Relaxed surfaces of Cu2CdSnS4 (I-4)

Miller indices refer to the conventional cell with roughly a = 5.5 Å, c = 11.0 Å. A slab's termination, or an adsorbate's site, needn't be the most stable one. Unless it was free, the lattice is the bulk crystal's, which may come from another functional.

A (100) slab with O added as an adsorbate (3 Cd, 6 Cu, 1 O, 12 S and 3 Sn atoms), relaxed in r2SCAN+rVV10 with the first 14 atoms held:
25
Lattice="5.4914 0 0 0 11.0921 0 0 0 22.5281" pbc="T T F"
S 1.885 0.656 6.037
S 3.541 10.362 6.062
Sn 2.424 8.355 7.184
Cu 5.454 11.039 7.272
Cu 2.299 2.159 7.562
Cd 0.613 6.254 7.703
S 4.248 1.496 8.491
S 1.577 4.065 8.54
S 3.977 6.986 8.736
S 1.1 9.701 8.745
Cd 2.746 0.038 10.014
Sn 0 2.88 10.014
Cu 2.746 5.496 10.014
Cu 0 8.128 10.014
S 1.479 6.96 11.314
S 4.376 9.67 11.316
S 1.218 1.484 11.531
S 3.922 4.078 11.473
Cu 3.157 2.196 12.462
Cd 5.003 6.097 12.553
Cu 5.39 0.034 12.773
Sn 2.798 8.539 12.79
O 3.846 7.272 13.797
S 3.54 0.729 14.028
S 1.848 10.47 14.036

A (100) slab with O added as an adsorbate (3 Cd, 6 Cu, 1 O, 12 S and 3 Sn atoms), relaxed in r2SCAN+rVV10 with the first 14 atoms held:
25
Lattice="5.4914 0 0 0 11.0921 0 0 0 22.5281" pbc="T T F"
S 1.885 0.656 6.037
S 3.541 10.362 6.062
Sn 2.424 8.355 7.184
Cu 5.454 11.039 7.272
Cu 2.299 2.159 7.562
Cd 0.613 6.254 7.703
S 4.248 1.496 8.491
S 1.577 4.065 8.54
S 3.977 6.986 8.736
S 1.1 9.701 8.745
Cd 2.746 0.038 10.014
Sn 0 2.88 10.014
Cu 2.746 5.496 10.014
Cu 0 8.128 10.014
S 1.492 6.945 11.264
S 4.282 9.63 11.338
S 3.933 4.115 11.455
S 1.261 1.497 11.577
Cu 3.199 2.231 12.343
Cd 4.946 6.21 12.427
Cu 0.134 10.918 12.605
Sn 3.013 8.189 12.891
O 3.972 0.904 13.544
S 1.651 10.033 13.986
S 3.144 0.184 14.709

A (100) slab with S added as an adsorbate (3 Cd, 6 Cu, 13 S and 3 Sn atoms), relaxed in r2SCAN+rVV10 with the first 14 atoms held:
25
Lattice="5.4914 0 0 0 11.0921 0 0 0 22.5281" pbc="T T F"
S 1.885 0.656 6.037
S 3.541 10.362 6.062
Sn 2.424 8.355 7.184
Cu 5.454 11.039 7.272
Cu 2.299 2.159 7.562
Cd 0.613 6.254 7.703
S 4.248 1.496 8.491
S 1.577 4.065 8.54
S 3.977 6.986 8.736
S 1.1 9.701 8.745
Cd 2.746 0.038 10.014
Sn 0 2.88 10.014
Cu 2.746 5.496 10.014
Cu 0 8.128 10.014
S 1.495 6.974 11.304
S 4.351 9.644 11.342
S 1.208 1.482 11.525
S 3.934 4.089 11.464
Cu 3.148 2.215 12.446
Cd 5.099 6.039 12.612
Cu 5.352 0.053 12.766
Sn 2.76 8.555 12.834
S 3.498 0.749 14.022
S 1.793 10.517 14.026
S 3.884 7.161 14.383

A (100) slab with S added as an adsorbate (3 Cd, 6 Cu, 13 S and 3 Sn atoms), relaxed in r2SCAN+rVV10 with the first 14 atoms held:
25
Lattice="5.4914 0 0 0 11.0921 0 0 0 22.5281" pbc="T T F"
S 1.885 0.656 6.037
S 3.541 10.362 6.062
Sn 2.424 8.355 7.184
Cu 5.454 11.039 7.272
Cu 2.299 2.159 7.562
Cd 0.613 6.254 7.703
S 4.248 1.496 8.491
S 1.577 4.065 8.54
S 3.977 6.986 8.736
S 1.1 9.701 8.745
Cd 2.746 0.038 10.014
Sn 0 2.88 10.014
Cu 2.746 5.496 10.014
Cu 0 8.128 10.014
S 1.495 6.947 11.268
S 4.305 9.665 11.329
S 3.923 4.107 11.451
S 1.263 1.48 11.56
Cd 4.952 6.185 12.424
Cu 3.093 2.286 12.496
Cu 5.443 11.069 12.747
Sn 3.052 8.195 12.857
S 1.502 9.88 13.918
S 4.072 1.166 14.083
S 2.767 11.004 15.119

A (100) slab (3 Cd, 6 Cu, 12 S and 3 Sn atoms), relaxed in r2SCAN+rVV10 with the first 14 atoms held:
24
Lattice="5.4914 0 0 0 11.0921 0 0 0 22.5281" pbc="T T F"
S 1.885 0.656 6.037
S 3.541 10.362 6.062
Sn 2.424 8.355 7.184
Cu 5.454 11.039 7.272
Cu 2.299 2.159 7.562
Cd 0.613 6.254 7.703
S 4.248 1.496 8.491
S 1.577 4.065 8.54
S 3.977 6.986 8.736
S 1.1 9.701 8.745
Cd 2.746 0.038 10.014
Sn 0 2.88 10.014
Cu 2.746 5.496 10.014
Cu 0 8.128 10.014
S 1.517 6.985 11.294
S 4.39 9.698 11.28
S 1.245 1.499 11.538
S 3.911 4.058 11.487
Cd 4.881 6.247 12.319
Cu 3.202 2.146 12.47
Cu 5.471 11.088 12.74
Sn 3.068 8.354 12.846
S 1.935 10.356 13.945
S 3.592 0.647 14.011

A (100) slab with O added as an adsorbate (3 Cd, 6 Cu, 1 O, 12 S and 3 Sn atoms), relaxed in HSE06+D4 with the first 14 atoms held:
25
Lattice="5.4914 0 0 0 11.0921 0 0 0 22.5281" pbc="T T F"
S 1.885 0.656 6.037
S 3.541 10.362 6.062
Sn 2.424 8.355 7.184
Cu 5.454 11.039 7.272
Cu 2.299 2.159 7.562
Cd 0.613 6.254 7.703
S 4.248 1.496 8.491
S 1.577 4.065 8.54
S 3.977 6.986 8.736
S 1.1 9.701 8.745
Cd 2.746 0.038 10.014
Sn 0 2.88 10.014
Cu 2.746 5.496 10.014
Cu 0 8.128 10.014
S 4.349 9.673 11.294
S 1.49 6.979 11.352
S 1.226 1.49 11.498
S 3.977 4.087 11.467
Cu 3.155 2.218 12.487
Cd 5.051 6.075 12.585
Cu 5.357 0.054 12.742
Sn 2.828 8.532 12.762
O 3.855 7.26 13.767
S 3.492 0.676 14.047
S 1.86 10.422 14.001

A (100) slab with S added as an adsorbate (3 Cd, 6 Cu, 13 S and 3 Sn atoms), relaxed in HSE06+D4 with the first 14 atoms held:
25
Lattice="5.4914 0 0 0 11.0921 0 0 0 22.5281" pbc="T T F"
S 1.885 0.656 6.037
S 3.541 10.362 6.062
Sn 2.424 8.355 7.184
Cu 5.454 11.039 7.272
Cu 2.299 2.159 7.562
Cd 0.613 6.254 7.703
S 4.248 1.496 8.491
S 1.577 4.065 8.54
S 3.977 6.986 8.736
S 1.1 9.701 8.745
Cd 2.746 0.038 10.014
Sn 0 2.88 10.014
Cu 2.746 5.496 10.014
Cu 0 8.128 10.014
S 1.508 6.997 11.347
S 4.324 9.649 11.32
S 1.22 1.492 11.491
S 3.991 4.107 11.458
Cu 3.149 2.25 12.472
Cd 5.136 6.033 12.637
Cu 5.286 0.107 12.715
Sn 2.788 8.56 12.813
S 3.456 0.722 14.048
S 1.81 10.49 13.982
S 3.887 7.167 14.366
